Relaxed structures from a DFT study of CH2 adsorbed on Ni(111)

They can include metastable forms and reference structures, such as a clean host or a free molecule. Learned potentials proposed many of the starting structures, and made any amorphous part.

A slab (CH2Ni64, net moment 38.8 μB), relaxed in rev-vdW-DF2 with the first 32 atoms held:
67
Lattice="9.8909 0 0 -4.9455 8.5658 0 0 0 22.5" pbc="T T F"
Ni 0 0 6
Ni 2.473 0 6
Ni 4.946 0 6
Ni 7.418 0 6
Ni -1.236 2.141 6
Ni 1.236 2.141 6
Ni 3.709 2.141 6
Ni 6.182 2.141 6
Ni -2.473 4.283 6
Ni 0 4.283 6
Ni 2.473 4.283 6
Ni 4.946 4.283 6
Ni -3.709 6.424 6
Ni -1.236 6.424 6
Ni 1.236 6.424 6
Ni 3.709 6.424 6
Ni 0 1.428 8.019
Ni 2.473 1.428 8.019
Ni 4.946 1.428 8.019
Ni 7.418 1.428 8.019
Ni -1.236 3.569 8.019
Ni 1.236 3.569 8.019
Ni 3.709 3.569 8.019
Ni 6.182 3.569 8.019
Ni -2.473 5.71 8.019
Ni 0 5.71 8.019
Ni 2.473 5.71 8.019
Ni 4.946 5.71 8.019
Ni -3.709 7.852 8.019
Ni -1.236 7.852 8.019
Ni 1.236 7.852 8.019
Ni 3.709 7.852 8.019
Ni 1.242 0.712 10.039
Ni 3.714 0.711 10.039
Ni 6.186 0.71 10.026
Ni 8.661 0.711 10.027
Ni 0.01 2.847 10.035
Ni 2.477 2.846 10.036
Ni 4.945 2.845 10.034
Ni 7.423 2.849 10.029
Ni -1.234 4.991 10.027
Ni 1.239 4.988 10.028
Ni 3.716 4.987 10.028
Ni 6.187 4.991 10.028
Ni 0.003 7.133 10.03
Ni 2.478 7.131 10.031
Ni 4.954 7.133 10.03
Ni -2.467 7.149 10.054
Ni -1.23 2.133 12.025
Ni 6.186 2.132 12.025
Ni 0.005 4.268 12.022
Ni 2.477 4.306 12.017
Ni 4.952 4.268 12.023
Ni 7.424 4.269 12.028
Ni -1.221 6.395 12.024
Ni 1.245 6.412 12.029
Ni 3.715 6.412 12.028
Ni 6.18 6.395 12.025
Ni 0.042 8.538 12.022
Ni 4.917 8.54 12.023
Ni 2.479 8.556 12.025
Ni 1.233 2.128 12.1
Ni 3.724 2.133 12.105
Ni -2.468 8.519 12.099
C 2.484 1.448 13.373
H 2.519 0.359 13.791
H 2.453 2.048 14.299

A slab (CH2Ni64, net moment 38.8 μB), relaxed in rev-vdW-DF2 with the first 32 atoms held:
67
Lattice="9.8909 0 0 -4.9455 8.5658 0 0 0 22.5" pbc="T T F"
Ni 0 0 6
Ni 2.473 0 6
Ni 4.946 0 6
Ni 7.418 0 6
Ni -1.236 2.141 6
Ni 1.236 2.141 6
Ni 3.709 2.141 6
Ni 6.182 2.141 6
Ni -2.473 4.283 6
Ni 0 4.283 6
Ni 2.473 4.283 6
Ni 4.946 4.283 6
Ni -3.709 6.424 6
Ni -1.236 6.424 6
Ni 1.236 6.424 6
Ni 3.709 6.424 6
Ni 0 1.428 8.019
Ni 2.473 1.428 8.019
Ni 4.946 1.428 8.019
Ni 7.418 1.428 8.019
Ni -1.236 3.569 8.019
Ni 1.236 3.569 8.019
Ni 3.709 3.569 8.019
Ni 6.182 3.569 8.019
Ni -2.473 5.71 8.019
Ni 0 5.71 8.019
Ni 2.473 5.71 8.019
Ni 4.946 5.71 8.019
Ni -3.709 7.852 8.019
Ni -1.236 7.852 8.019
Ni 1.236 7.852 8.019
Ni 3.709 7.852 8.019
Ni 1.24 0.722 10.046
Ni 3.713 0.715 10.035
Ni 6.184 0.711 10.029
Ni 8.659 0.71 10.029
Ni 0.011 2.848 10.045
Ni 4.942 2.848 10.037
Ni 2.481 2.855 10.024
Ni 7.421 2.852 10.03
Ni -1.23 4.992 10.025
Ni 1.244 4.991 10.036
Ni 3.707 4.989 10.036
Ni 6.184 4.992 10.023
Ni -2.469 7.139 10.026
Ni 0.005 7.135 10.032
Ni 2.476 7.132 10.03
Ni 4.949 7.133 10.029
Ni 6.189 2.133 12.027
Ni 8.643 2.133 12.023
Ni -2.47 4.279 12.025
Ni -0.023 4.303 12.019
Ni 4.975 4.292 12.011
Ni -3.705 6.419 12.025
Ni -1.233 6.42 12.025
Ni 1.243 6.421 12.03
Ni 3.713 6.422 12.027
Ni -2.459 8.527 12.02
Ni 4.939 8.549 12.023
Ni 0.009 8.562 12.029
Ni 2.474 8.559 12.03
Ni 1.224 2.127 12.094
Ni 3.725 2.128 12.109
Ni 2.479 4.292 12.112
C 2.507 2.869 13.381
H 1.549 2.347 13.792
H 3.03 3.144 14.312

A slab (CH2Ni64, net moment 38.8 μB), relaxed in rev-vdW-DF2 with the first 32 atoms held:
67
Lattice="9.8909 0 0 -4.9455 8.5658 0 0 0 22.5" pbc="T T F"
Ni 0 0 6
Ni 2.473 0 6
Ni 4.946 0 6
Ni 7.418 0 6
Ni -1.236 2.141 6
Ni 1.236 2.141 6
Ni 3.709 2.141 6
Ni 6.182 2.141 6
Ni -2.473 4.283 6
Ni 0 4.283 6
Ni 2.473 4.283 6
Ni 4.946 4.283 6
Ni -3.709 6.424 6
Ni -1.236 6.424 6
Ni 1.236 6.424 6
Ni 3.709 6.424 6
Ni 0 1.428 8.019
Ni 2.473 1.428 8.019
Ni 4.946 1.428 8.019
Ni 7.418 1.428 8.019
Ni -1.236 3.569 8.019
Ni 1.236 3.569 8.019
Ni 3.709 3.569 8.019
Ni 6.182 3.569 8.019
Ni -2.473 5.71 8.019
Ni 0 5.71 8.019
Ni 2.473 5.71 8.019
Ni 4.946 5.71 8.019
Ni -3.709 7.852 8.019
Ni -1.236 7.852 8.019
Ni 1.236 7.852 8.019
Ni 3.709 7.852 8.019
Ni 1.246 0.705 10.036
Ni 3.713 0.703 10.037
Ni 6.182 0.703 10.034
Ni 8.659 0.707 10.029
Ni 0.003 2.849 10.027
Ni 2.475 2.846 10.028
Ni 4.953 2.845 10.029
Ni 7.424 2.848 10.028
Ni 1.239 4.991 10.03
Ni 3.715 4.989 10.031
Ni 6.19 4.991 10.03
Ni -2.467 7.136 10.038
Ni 0.005 7.135 10.039
Ni 2.477 7.134 10.027
Ni 4.952 7.135 10.027
Ni -1.231 5.007 10.054
Ni 1.242 2.126 12.023
Ni 6.188 2.125 12.023
Ni 8.66 2.126 12.029
Ni 3.714 2.163 12.017
Ni 0.016 4.251 12.025
Ni 2.481 4.269 12.029
Ni 4.951 4.269 12.029
Ni 7.417 4.252 12.025
Ni 1.279 6.396 12.023
Ni 3.716 6.413 12.026
Ni 6.154 6.398 12.022
Ni -4.939 8.557 12.026
Ni 2.477 8.555 12.025
Ni -1.231 6.375 12.098
Ni -2.475 8.552 12.102
Ni 0.015 8.555 12.105
C -1.225 7.867 13.373
H -1.203 6.775 13.785
H -1.242 8.458 14.303

A slab (CH2Ni64, net moment 38.5 μB), relaxed in rev-vdW-DF2 with the first 32 atoms held:
67
Lattice="9.8909 0 0 -4.9455 8.5658 0 0 0 22.5" pbc="T T F"
Ni 0 0 6
Ni 2.473 0 6
Ni 4.946 0 6
Ni 7.418 0 6
Ni -1.236 2.141 6
Ni 1.236 2.141 6
Ni 3.709 2.141 6
Ni 6.182 2.141 6
Ni -2.473 4.283 6
Ni 0 4.283 6
Ni 2.473 4.283 6
Ni 4.946 4.283 6
Ni -3.709 6.424 6
Ni -1.236 6.424 6
Ni 1.236 6.424 6
Ni 3.709 6.424 6
Ni 0 1.428 8.019
Ni 2.473 1.428 8.019
Ni 4.946 1.428 8.019
Ni 7.418 1.428 8.019
Ni -1.236 3.569 8.019
Ni 1.236 3.569 8.019
Ni 3.709 3.569 8.019
Ni 6.182 3.569 8.019
Ni -2.473 5.71 8.019
Ni 0 5.71 8.019
Ni 2.473 5.71 8.019
Ni 4.946 5.71 8.019
Ni -3.709 7.852 8.019
Ni -1.236 7.852 8.019
Ni 1.236 7.852 8.019
Ni 3.709 7.852 8.019
Ni 1.236 0.712 10.028
Ni 3.71 0.71 10.03
Ni 6.185 0.71 10.028
Ni 8.655 0.714 10.03
Ni 0.002 2.86 10.034
Ni 2.471 2.853 10.028
Ni 4.947 2.855 10.031
Ni 7.423 2.855 10.028
Ni -1.23 4.995 10.039
Ni 1.236 4.997 10.037
Ni 3.71 4.999 10.028
Ni 6.186 4.998 10.03
Ni 0.005 7.133 10.039
Ni 2.47 7.134 10.034
Ni 4.947 7.139 10.027
Ni -2.457 7.129 10.055
Ni 2.458 0.017 12.025
Ni 4.947 0.038 12.023
Ni 9.885 0.004 12.029
Ni -1.235 2.144 12.026
Ni 1.233 2.145 12.023
Ni 3.708 2.144 12.028
Ni 6.183 2.141 12.026
Ni 2.502 4.266 12.018
Ni 4.943 4.283 12.028
Ni 7.386 4.263 12.022
Ni 3.705 6.426 12.023
Ni 6.159 6.429 12.025
Ni 2.472 8.564 12.026
Ni -0.006 4.275 12.105
Ni -1.269 6.444 12.099
Ni 1.24 6.434 12.104
C 0.031 5.693 13.373
H -0.918 6.232 13.786
H 0.547 5.403 14.304
